Relaxed structures from a DFT study of an O vacancy near the interface of monoclinic HfO2(001) on amorphous SiO2

They can include metastable forms and reference structures, such as a clean host or a free molecule. Learned potentials proposed many of the starting structures, and made any amorphous part.

A periodic cell (Hf50O177Si39, charge +2), relaxed in r2SCAN:
266
Lattice="11.4649 0 0 0.1224 11.5557 0 0 0 26.6217" pbc="T T T"
O 8.115 8.773 0.046
O 10.587 1.814 0.051
O 3.505 11.203 0.075
O 2.562 8.346 0.21
O 6.32 4.162 0.336
O 9.669 5.237 0.284
O 0.429 9.318 0.377
O 5.451 7.109 0.542
O 2.809 2.196 0.551
O 7.47 0.223 0.691
Hf 5.695 11.376 0.785
Hf 3.64 6.791 1.146
Hf 9.963 9.166 1.124
Hf 0.835 2.19 1.21
Hf 7.903 4.466 1.279
Hf 9.147 0.813 1.402
Hf 4.844 3.189 1.429
Hf 0.068 5.528 1.543
Hf 2.388 10.057 1.542
Hf 6.841 7.946 1.605
O 1.209 0.261 1.782
O 8.4 2.66 1.832
O 3.822 4.916 1.869
O 10.553 7.336 1.878
O 5.956 9.697 1.943
O 5.518 1.43 2.42
O 7.778 6.183 2.398
O 10.143 10.68 2.417
O 0.915 3.781 2.487
O 1.7 6.297 2.577
O 3.328 8.371 2.57
O 10.867 1.711 2.733
O 3.896 10.932 2.73
O 6.372 3.978 2.844
O 8.592 8.676 2.75
O 10.279 5.065 3.071
O 3.544 2.827 3.215
O 1.214 9.687 3.203
O 8.185 0.544 3.302
O 5.815 7.487 3.358
Hf 7.175 2.261 3.746
Hf 2.643 4.593 3.665
Hf 9.473 6.971 3.698
Hf 0.372 11.554 3.688
Hf 4.875 9.333 3.759
Hf 3.998 1.033 4.048
Hf 1.774 7.914 4.127
Hf 10.881 3.32 4.157
Hf 6.313 5.656 4.176
Hf 8.653 10.302 4.161
O 1.967 0.743 4.41
O 8.891 3.02 4.511
O 4.327 5.326 4.505
O 11.232 7.523 4.49
O 6.668 9.966 4.505
O 10.561 10.554 5.043
O 5.886 1.294 5.058
O 1.333 3.619 5.061
O 8.224 5.925 5.059
O 3.659 8.236 5.139
O 11.177 1.476 5.33
O 2.058 6.077 5.315
O 4.386 10.72 5.332
O 6.631 3.766 5.401
O 8.975 8.372 5.362
O 3.614 2.041 5.894
O 10.512 4.422 5.888
O 1.367 8.976 5.858
O 8.281 11.3 5.947
O 5.958 6.613 6.007
Hf 1.615 1.732 6.308
Hf 10.857 8.618 6.343
Hf 6.271 10.957 6.341
Hf 8.5 4.049 6.363
Hf 3.927 6.349 6.373
Hf 9.919 0.418 6.741
Hf 5.33 2.749 6.749
Hf 3.112 9.646 6.749
Hf 0.78 5.063 6.78
Hf 7.7 7.35 6.798
O 2.154 11.442 7.037
O 9 2.247 7.14
O 4.396 4.543 7.146
O 6.729 9.125 7.113
O 11.333 6.859 7.199
O 10.89 10.261 7.631
O 6.214 1.042 7.675
O 1.663 3.349 7.692
O 8.579 5.656 7.732
O 4.011 7.951 7.751
O 0.113 1.28 7.95
O 4.777 10.516 7.929
O 7.032 3.617 8.004
O 2.442 5.917 7.991
O 9.358 8.19 8.015
O 8.839 0.083 8.52
O 4.276 2.435 8.546
O 1.993 9.289 8.471
O 11.153 4.699 8.578
O 6.671 7.03 8.665
Hf 7.919 1.873 8.935
Hf 1.099 11.111 8.898
Hf 3.326 4.22 8.981
Hf 5.669 8.806 8.962
Hf 10.229 6.515 9.069
Hf 4.696 0.6 9.317
Hf 0.158 2.897 9.388
Hf 7.104 5.207 9.449
Hf 9.375 9.821 9.377
Hf 2.491 7.559 9.462
O 2.704 0.256 9.681
O 7.385 9.543 9.731
O 9.642 2.433 9.88
O 5.096 4.894 9.859
O 0.524 7.104 9.897
O 11.259 10.138 10.198
O 6.589 0.856 10.266
O 2.03 3.187 10.305
O 8.98 5.362 10.354
O 4.435 7.739 10.383
O 5.13 10.244 10.513
O 0.465 1.005 10.553
O 7.337 3.299 10.551
O 2.828 5.621 10.607
O 9.68 7.934 10.704
O 4.315 1.617 11.094
O 2.112 8.861 11.075
O 8.964 10.974 11.131
O 11.252 3.881 11.246
O 6.722 6.13 11.507
Hf 2.307 1.236 11.569
Hf 9.212 3.637 11.61
Hf 4.709 5.933 11.63
Hf 7.05 10.496 11.617
Hf 0.096 8.277 11.696
Hf 10.621 0.01 11.843
Hf 6.125 2.216 11.824
Hf 3.847 9.493 11.911
Hf 1.556 4.61 12.035
Hf 8.375 7.064 12.44
O 7.507 8.796 12.382
O 3.001 11.155 12.361
O 5.006 3.881 12.474
O 1.446 6.895 12.534
O 10.989 9.854 12.695
O 9.633 1.685 12.803
O 7.21 0.693 12.89
O 2.551 2.925 12.889
O 3.988 7.737 13
O 7.607 3.096 13.072
O 9.335 4.989 13.073
O 5.44 10.559 13.081
O 0.693 0.686 13.154
O 3.269 5.421 13.241
O 10.455 7.122 13.171
Si 4.014 3.167 13.585
O 0.457 4.811 13.635
Si 2.688 6.91 13.574
O 4.762 1.64 13.66
Si 8.248 1.726 13.674
Si 10.58 5.63 13.922
Si 5.015 0.07 14.27
O 1.571 9.837 14.255
O 7.969 6.966 14.39
Si 0.819 11.311 14.474
O 2.234 7.403 15.044
O 10.758 11.066 15.025
O 4.033 3.726 15.057
O 3.913 11.024 15.092
O 8.2 1.679 15.292
O 6.134 0.246 15.406
O 10.394 5.465 15.512
Si 1.547 8.799 15.52
O 8.891 9.161 15.483
O 1.514 0.407 15.73
Si 8.15 7.731 15.793
O 11.453 8.669 15.907
Si 10.283 9.811 15.957
Si 6.891 1.378 16.264
Si 2.882 11.09 16.323
O 6.004 2.728 16.476
Si 4.632 3.6 16.548
O 6.734 7.949 16.521
O 2.393 9.57 16.678
Si 10.22 5.925 17.046
O 8.994 6.966 16.971
O 4.853 5.102 17.087
O 3.46 2.892 17.392
O 10.13 10.354 17.453
O 3.396 0.256 17.607
O 0.094 6.656 17.584
O 7.205 0.768 17.724
O 4.515 7.707 17.701
Si 5.999 8.359 17.889
O 6.173 9.955 18.001
O 9.978 4.707 18.121
O 2.542 5.975 18.068
Si 4.13 6.172 18.076
Si 3.028 1.665 18.329
O 1.446 1.673 18.622
Si 1.154 6.39 18.763
Si 6.98 11.121 18.782
Si 9.999 10.577 19.031
O 6.515 7.763 19.331
O 10.682 0.358 19.422
O 8.415 10.659 19.401
Si 10.651 4.381 19.583
O 4.688 5.88 19.571
O 3.911 1.794 19.663
O 0.582 5.197 19.693
O 1.354 7.718 19.654
Si 0.32 1.474 19.768
O 10.725 9.36 19.828
O 10.95 2.836 19.872
O 5.972 11.551 19.974
O 7.184 5.453 20.33
Si 5.992 6.536 20.252
Si 0.697 8.943 20.443
O 1.775 10.167 20.441
Si 4.747 0.909 20.715
O 9.681 4.829 20.792
O 1.113 1.068 21.146
Si 8.261 5.063 21.462
Si 2.121 11.317 21.543
O 3.602 0.078 21.561
O 5.644 1.917 21.599
O 5.567 6.911 21.797
O 0.458 8.542 22.012
O 7.671 3.709 22.195
O 5.127 4.357 22.381
Si 6.18 3.123 22.496
O 8.425 6.349 22.48
Si 5.26 5.854 22.991
O 1.57 10.72 22.989
Si 0.694 9.389 23.353
O 3.928 6.171 23.829
Si 7.744 6.841 23.861
O 6.096 2.534 24.022
O 6.498 5.829 24.067
O 7.116 8.303 24.147
O 10.727 9.66 24.1
O 1.943 4.534 24.198
O 10.223 0.617 24.294
O 0.141 2.712 24.309
O 10.829 5.118 24.446
O 1.436 8.489 24.49
O 8.251 10.517 24.531
O 3.588 1.492 24.661
Si 9.794 10.757 24.827
Si 0.57 4.136 24.896
Si 3.253 5.165 24.893
Si 4.869 2.462 25.037
O 8.928 6.809 24.988
Si 11.236 1.45 25.189
O 4.24 3.939 25.341
Si 7.305 9.439 25.291
Si 10.177 6.037 25.567
O 1.203 0.831 25.721
O 5.977 10.126 25.844
Si 2.821 1.003 26.005
Si 1.145 8.209 26.037
O 2.766 5.962 26.188
O 11.51 6.911 26.163
O 5.29 1.791 26.47
O 9.931 10.809 26.453
O 0.636 4.08 26.559

A periodic cell (Hf50O177Si39, charge +1, net moment 1 μB), relaxed in r2SCAN:
266
Lattice="11.4649 0 0 0.1224 11.5557 0 0 0 26.6217" pbc="T T T"
O 10.743 1.58 0.148
O 3.086 8.651 0.12
O 0.297 4.135 0.236
O 8.821 5.809 0.237
O 1.283 6.815 0.242
O 6.13 4.089 0.316
O 0.817 9.414 0.401
O 7.413 0.33 0.602
Hf 5.678 11.433 0.691
Hf 3.556 6.745 1.116
O 5.488 6.758 1.15
Hf 10.456 9.163 1.196
Hf 7.683 4.519 1.294
Hf 9.129 0.832 1.39
Hf 0.9 2.249 1.432
Hf 4.771 3.195 1.498
Hf 2.52 10.161 1.55
O 3.495 4.782 1.729
Hf 0.297 5.66 1.663
O 1.252 0.318 1.839
O 8.405 2.736 1.765
Hf 6.886 7.935 1.759
O 5.952 9.685 1.825
O 10.738 7.338 2.032
O 5.548 1.448 2.405
O 10.212 10.8 2.46
O 7.794 6.156 2.647
O 3.363 8.412 2.614
O 8.717 8.705 2.646
O 1.004 3.837 2.685
O 3.999 11.013 2.694
O 10.866 1.779 2.82
O 1.83 6.333 2.812
O 6.313 4.035 2.871
O 10.36 5.124 3.164
O 1.217 9.708 3.18
O 8.184 0.595 3.269
O 3.785 2.972 3.484
O 6.05 7.685 3.622
Hf 0.269 0.038 3.718
Hf 7.194 2.314 3.725
Hf 9.524 6.975 3.736
Hf 2.687 4.627 3.802
Hf 4.918 9.379 3.762
Hf 4.048 1.072 4.069
Hf 8.714 10.335 4.115
Hf 10.902 3.395 4.212
Hf 6.386 5.712 4.25
Hf 1.838 7.982 4.171
O 2.012 0.825 4.404
O 4.372 5.555 4.434
O 6.712 10.132 4.432
O 8.901 3.075 4.525
O 11.287 7.556 4.572
O 5.944 1.352 5.072
O 10.602 10.571 5.068
O 1.378 3.654 5.18
O 8.31 5.964 5.2
O 3.711 8.297 5.184
O 8.994 8.427 5.346
O 4.427 10.761 5.329
O 11.216 1.492 5.372
O 6.653 3.827 5.414
O 2.108 6.11 5.428
O 1.407 9.034 5.901
O 8.339 11.325 5.933
O 3.663 1.977 5.992
O 10.547 4.431 5.979
O 6.014 6.577 6.123
Hf 1.653 1.759 6.338
Hf 10.895 8.642 6.349
Hf 6.336 10.995 6.317
Hf 8.526 4.085 6.397
Hf 3.98 6.394 6.405
Hf 9.96 0.441 6.747
Hf 5.371 2.771 6.75
Hf 0.83 5.089 6.837
Hf 7.761 7.373 6.828
Hf 3.164 9.686 6.771
O 2.166 11.45 7.044
O 4.365 4.533 7.101
O 6.748 9.141 7.079
O 9.028 2.263 7.152
O 11.375 6.891 7.253
O 6.267 1.059 7.679
O 10.928 10.286 7.659
O 1.7 3.362 7.751
O 8.628 5.665 7.821
O 4.054 7.977 7.782
O 4.822 10.544 7.928
O 0.15 1.302 7.977
O 7.059 3.643 8.014
O 9.394 8.216 8.017
O 2.494 5.939 8.055
O 8.879 0.105 8.533
O 2.047 9.307 8.506
O 4.356 2.468 8.578
O 11.201 4.727 8.645
O 6.734 7.07 8.713
Hf 7.957 1.891 8.932
Hf 1.131 11.123 8.901
Hf 3.364 4.223 8.997
Hf 5.71 8.828 8.957
Hf 10.273 6.54 9.093
Hf 4.749 0.616 9.304
Hf 0.203 2.908 9.405
Hf 9.428 9.844 9.375
Hf 7.145 5.229 9.473
Hf 2.538 7.572 9.478
O 2.748 0.276 9.664
O 7.431 9.582 9.705
O 9.679 2.449 9.89
O 5.131 4.92 9.851
O 0.578 7.107 9.939
O 11.31 10.145 10.22
O 6.635 0.857 10.268
O 2.073 3.193 10.319
O 4.478 7.754 10.399
O 9.014 5.417 10.452
O 5.173 10.25 10.516
O 0.503 1.007 10.569
O 7.376 3.311 10.556
O 2.872 5.621 10.652
O 9.733 7.962 10.691
O 4.354 1.617 11.086
O 2.157 8.854 11.113
O 9.006 10.972 11.142
O 11.294 3.867 11.279
Hf 2.353 1.209 11.549
O 6.743 6.105 11.504
Hf 9.254 3.623 11.627
Hf 7.098 10.476 11.61
Hf 4.74 5.924 11.651
Hf 0.158 8.275 11.717
Hf 6.167 2.203 11.816
Hf 10.662 -0.001 11.853
Hf 3.909 9.466 11.914
Hf 1.599 4.596 12.045
Hf 8.438 7.018 12.347
O 7.556 8.755 12.329
O 3.053 11.136 12.353
O 5.031 3.855 12.501
O 1.501 6.905 12.598
O 11.017 9.843 12.716
O 9.664 1.666 12.828
O 7.243 0.672 12.894
O 2.562 2.884 12.851
O 4.061 7.694 12.995
O 7.632 3.08 13.073
O 9.402 4.923 13.118
O 10.497 7.079 13.127
O 5.49 10.501 13.095
O 0.709 0.641 13.18
O 3.318 5.386 13.286
O 4.805 1.588 13.603
Si 4.018 3.09 13.553
Si 2.763 6.885 13.605
Si 8.269 1.712 13.681
O 0.525 4.795 13.661
Si 10.641 5.611 13.921
Si 5.041 0.04 14.249
O 7.987 6.866 14.282
O 1.623 9.803 14.266
Si 0.83 11.255 14.49
O 3.867 3.461 15.07
O 2.384 7.403 15.088
O 10.791 10.948 15.079
O 3.922 11.028 15.071
O 8.198 1.686 15.302
O 6.14 0.244 15.398
O 10.487 5.514 15.516
Si 1.644 8.777 15.54
O 8.978 8.963 15.495
O 1.514 0.397 15.732
Si 8.114 7.584 15.705
O 0.094 8.553 15.907
Si 10.349 9.651 15.972
Si 6.879 1.384 16.259
O 6.649 7.888 16.294
Si 2.909 11.121 16.314
O 5.982 2.741 16.465
Si 4.579 3.581 16.503
O 4.682 5.179 16.73
O 2.436 9.603 16.7
O 8.776 6.705 16.924
Si 10.116 5.82 17.049
O 3.512 2.986 17.549
O 4.432 7.722 17.529
O 10.178 10.145 17.481
O 3.458 0.328 17.557
O 7.19 0.733 17.704
Si 5.967 8.261 17.699
O 2.357 6.073 17.846
Si 3.96 6.186 17.791
O 11.278 6.694 17.758
O 6.27 9.832 17.882
O 9.985 4.491 18.009
Si 3.085 1.681 18.382
O 1.503 1.647 18.674
Si 1.034 6.33 18.743
Si 7.009 11.019 18.699
Si 10.032 10.455 19.041
O 6.483 7.511 19.061
O 4.545 5.695 19.214
O 10.756 0.232 19.362
O 8.442 10.605 19.352
Si 10.626 4.22 19.502
O 0.575 5.019 19.581
O 3.98 1.721 19.712
Si 0.356 1.359 19.785
O 1.285 7.552 19.753
O 10.937 2.697 19.907
Si 5.881 6.265 19.904
O 10.69 9.258 19.917
O 5.946 11.357 19.861
O 7.011 5.106 19.986
O 1.759 10.01 20.412
Si 0.661 8.81 20.525
O 9.572 4.738 20.616
Si 4.8 0.729 20.68
O 1.144 0.903 21.152
Si 8.09 4.913 21.183
O 5.354 6.655 21.402
Si 2.172 11.14 21.509
O 3.77 11.44 21.475
O 5.78 1.605 21.607
O 8.034 6.328 22.008
O 7.611 3.604 22.061
O 5.037 4.056 22.063
O 0.452 8.448 22.099
Si 6.162 2.934 22.412
Si 4.992 5.595 22.568
O 1.754 10.52 22.961
O 3.559 5.848 23.236
Si 7.372 6.78 23.416
Si 0.752 9.314 23.428
O 6.158 5.744 23.707
O 6.715 8.251 23.753
O 6.039 2.456 23.976
O 10.828 9.817 24.075
O 3.548 1.332 24.393
O 8.643 6.621 24.401
O 9.819 0.629 24.462
O 8.242 10.12 24.494
O 11.373 2.807 24.55
O 1.45 8.386 24.57
O 1.694 4.773 24.651
Si 3.268 5.214 24.693
Si 4.734 2.374 24.915
Si 9.7 10.621 24.892
O 4.076 3.839 24.975
Si 6.99 9.246 25.018
O 0.971 0.421 25.078
Si 11.066 1.334 25.171
Si 2.471 0.883 25.521
Si 0.948 3.644 25.456
O 5.885 10.175 25.698
O 3.61 6.242 25.833
Si 8.855 7.093 25.905
O 1.953 2.424 26.136
O 10.092 8.041 26.173
Si 1.619 8.241 26.151
O 7.548 8.162 26.257
O 4.996 1.815 26.435
O 9.804 10.659 26.531
O 3.257 11.439 26.606

A periodic cell (Hf50O177Si39), relaxed in r2SCAN:
266
Lattice="11.4649 0 0 0.1224 11.5557 0 0 0 26.6217" pbc="T T T"
O 10.454 1.901 0.139
O 0.564 4.116 0.117
O 2.89 8.659 0.092
O 7.995 8.816 0.107
O 3.403 11.335 0.062
O 1.21 6.739 0.248
O 6.141 4.177 0.302
O 2.769 2.302 0.54
O 0.586 9.313 0.496
O 7.439 0.274 0.605
O 9.621 5.269 0.559
O 5.483 7.021 0.742
Hf 5.676 11.411 0.653
Hf 10.011 8.988 0.946
Hf 3.57 6.793 0.955
Hf 0.765 2.251 1.238
Hf 7.749 4.485 1.257
Hf 9.119 0.779 1.408
Hf 4.716 3.199 1.395
Hf 2.401 10.111 1.545
Hf 0.141 5.588 1.634
Hf 6.832 8.001 1.686
O 1.169 0.316 1.762
O 8.286 2.678 1.825
O 3.608 4.915 1.765
O 5.859 9.743 1.876
O 10.628 7.357 2.009
O 5.462 1.444 2.353
O 10.124 10.67 2.395
O 7.743 6.163 2.479
O 0.911 3.766 2.587
O 3.288 8.355 2.566
O 8.615 8.664 2.726
O 10.8 1.744 2.754
O 6.284 4.02 2.833
O 3.85 10.97 2.769
O 1.669 6.271 2.859
O 3.55 2.863 3.244
O 8.134 0.549 3.282
O 10.328 5.122 3.261
O 1.247 9.74 3.27
O 5.882 7.585 3.49
Hf 0.208 0.002 3.654
Hf 7.143 2.293 3.689
Hf 2.621 4.622 3.722
Hf 9.487 6.975 3.724
Hf 4.833 9.357 3.743
Hf 3.972 1.056 4.027
Hf 1.773 7.942 4.138
Hf 8.669 10.297 4.096
Hf 10.858 3.349 4.177
Hf 6.318 5.691 4.18
O 1.932 0.794 4.403
O 8.85 3.037 4.515
O 4.323 5.399 4.487
O 6.653 10.028 4.455
O 11.226 7.566 4.568
O 5.863 1.314 5.034
O 10.548 10.553 5.048
O 1.313 3.64 5.125
O 8.222 5.93 5.129
O 3.651 8.255 5.161
O 11.15 1.47 5.348
O 4.371 10.729 5.344
O 6.598 3.785 5.394
O 2.066 6.083 5.434
O 8.947 8.389 5.38
O 3.595 2.043 5.91
O 1.363 8.977 5.927
O 8.279 11.3 5.928
O 10.496 4.378 5.98
O 5.958 6.597 6.059
Hf 1.593 1.738 6.294
Hf 10.851 8.62 6.349
Hf 6.28 10.961 6.296
Hf 8.476 4.055 6.359
Hf 3.929 6.358 6.389
Hf 9.902 0.416 6.715
Hf 5.317 2.748 6.72
Hf 3.11 9.655 6.748
Hf 0.776 5.062 6.801
Hf 7.702 7.347 6.798
O 2.139 11.446 7.043
O 8.968 2.235 7.137
O 4.365 4.532 7.145
O 6.715 9.124 7.104
O 11.316 6.857 7.241
O 10.881 10.277 7.649
O 6.212 1.047 7.659
O 1.655 3.349 7.725
O 8.577 5.651 7.783
O 4.005 7.957 7.773
O 4.781 10.521 7.934
O 0.1 1.29 7.957
O 7.016 3.626 8.004
O 9.351 8.194 8.037
O 2.447 5.917 8.054
O 8.826 0.081 8.525
O 4.281 2.43 8.548
O 2.007 9.299 8.512
O 11.158 4.709 8.639
O 6.667 7.034 8.693
Hf 7.913 1.873 8.911
Hf 5.668 8.809 8.948
Hf 1.089 11.113 8.883
Hf 3.323 4.207 8.985
Hf 10.232 6.517 9.078
Hf 4.705 0.596 9.29
Hf 0.163 2.892 9.382
Hf 7.103 5.206 9.446
Hf 9.382 9.831 9.362
Hf 2.496 7.557 9.461
O 2.708 0.25 9.674
O 7.393 9.537 9.729
O 9.638 2.438 9.877
O 5.096 4.89 9.867
O 0.531 7.105 9.926
O 11.263 10.127 10.209
O 6.592 0.837 10.257
O 2.028 3.171 10.314
O 8.967 5.386 10.42
O 4.432 7.732 10.398
O 7.334 3.292 10.544
O 5.136 10.231 10.518
O 0.462 0.99 10.553
O 2.83 5.6 10.646
O 9.69 7.924 10.728
O 4.32 1.613 11.081
O 2.114 8.846 11.114
O 8.969 10.957 11.142
O 11.256 3.862 11.271
Hf 2.316 1.205 11.538
O 6.714 6.111 11.525
Hf 9.218 3.624 11.603
Hf 4.709 5.918 11.638
Hf 7.061 10.457 11.608
Hf 0.117 8.256 11.713
Hf 6.133 2.192 11.801
Hf 10.752 11.537 11.837
Hf 3.857 9.465 11.908
Hf 1.56 4.585 12.039
Hf 8.414 7.023 12.374
O 7.53 8.755 12.372
O 3.03 11.143 12.366
O 5.007 3.848 12.496
O 1.464 6.884 12.578
O 11.002 9.837 12.717
O 9.639 1.654 12.807
O 7.21 0.665 12.887
O 2.539 2.883 12.858
O 4.011 7.713 13.012
O 7.607 3.072 13.059
O 9.363 4.928 13.108
O 5.464 10.499 13.094
O 0.696 0.657 13.152
O 10.483 7.072 13.165
O 3.289 5.392 13.279
O 4.774 1.585 13.622
Si 3.998 3.092 13.553
Si 2.717 6.885 13.597
Si 8.248 1.704 13.657
O 0.487 4.783 13.666
Si 10.6 5.591 13.94
Si 5.03 0.034 14.251
O 1.601 9.819 14.267
O 8.057 6.918 14.351
Si 0.832 11.287 14.469
O 3.89 3.523 15.062
O 2.3 7.398 15.079
O 3.929 11.004 15.091
O 10.788 11.027 15.059
O 8.198 1.675 15.281
O 6.135 0.238 15.401
O 10.434 5.431 15.543
Si 1.595 8.789 15.534
O 8.94 9.112 15.531
O 1.529 0.412 15.715
Si 8.195 7.667 15.754
O 11.504 8.622 15.916
Si 10.336 9.763 15.986
Si 6.887 1.382 16.244
Si 2.899 11.109 16.315
O 5.991 2.735 16.445
O 6.733 7.878 16.389
Si 4.599 3.584 16.498
O 2.411 9.594 16.697
O 4.772 5.159 16.8
O 8.979 6.892 16.976
Si 10.229 5.877 17.078
O 3.515 2.966 17.515
O 10.227 10.297 17.492
O 3.427 0.309 17.574
O 0.081 6.639 17.634
O 4.537 7.723 17.628
O 7.211 0.776 17.707
Si 6.05 8.322 17.767
Si 4.152 6.168 17.915
O 6.293 9.909 17.873
O 2.564 6.012 18.051
O 10.012 4.663 18.176
Si 3.08 1.681 18.374
O 1.503 1.68 18.695
Si 7.03 11.076 18.717
Si 1.178 6.375 18.781
Si 10.062 10.552 19.063
O 6.612 7.685 19.165
O 4.866 5.708 19.289
O 10.745 0.338 19.447
O 8.465 10.659 19.367
Si 10.702 4.353 19.642
O 3.984 1.737 19.695
O 0.65 5.148 19.695
O 1.358 7.686 19.693
Si 0.381 1.444 19.843
O 10.752 9.345 19.903
O 5.964 11.398 19.886
O 11.003 2.807 19.962
Si 6.088 6.435 20.049
O 7.313 5.412 20.248
Si 0.727 8.908 20.515
O 1.811 10.124 20.463
Si 4.824 0.794 20.693
O 9.758 4.841 20.864
O 1.178 1 21.207
O 5.816 1.726 21.545
Si 8.286 5.006 21.473
O 5.477 6.837 21.506
Si 2.202 11.24 21.59
O 3.805 11.546 21.551
O 5.184 4.223 21.984
O 7.716 3.612 22.131
O 0.525 8.505 22.077
Si 6.211 3.034 22.38
Si 5.032 5.722 22.598
O 8.286 6.224 22.563
O 1.751 10.612 23.036
O 3.529 5.864 23.12
Si 0.763 9.356 23.432
O 6.005 2.558 23.923
O 6.05 5.822 23.859
Si 7.476 6.565 23.942
O 10.822 9.895 23.994
O 7.21 8.118 24.281
O 10.101 0.793 24.359
O 1.523 4.946 24.4
O 11.08 3.19 24.501
O 8.309 10.418 24.505
O 3.495 1.431 24.579
Si 3.108 5.238 24.563
O 1.34 8.391 24.596
Si 9.823 10.836 24.823
Si 4.736 2.474 24.898
O 3.965 3.892 24.908
O 8.356 5.882 25.123
Si 11.03 1.76 25.223
Si 0.173 4.579 25.189
Si 7.322 9.39 25.294
O 1.081 1.209 25.652
Si 9.86 6.074 25.738
O 3.464 6.255 25.71
O 5.976 10.159 25.718
Si 2.72 1.125 25.976
O 10.224 7.626 25.971
Si 1.394 8.211 26.199
O 5.176 1.859 26.359
O 9.978 10.799 26.441
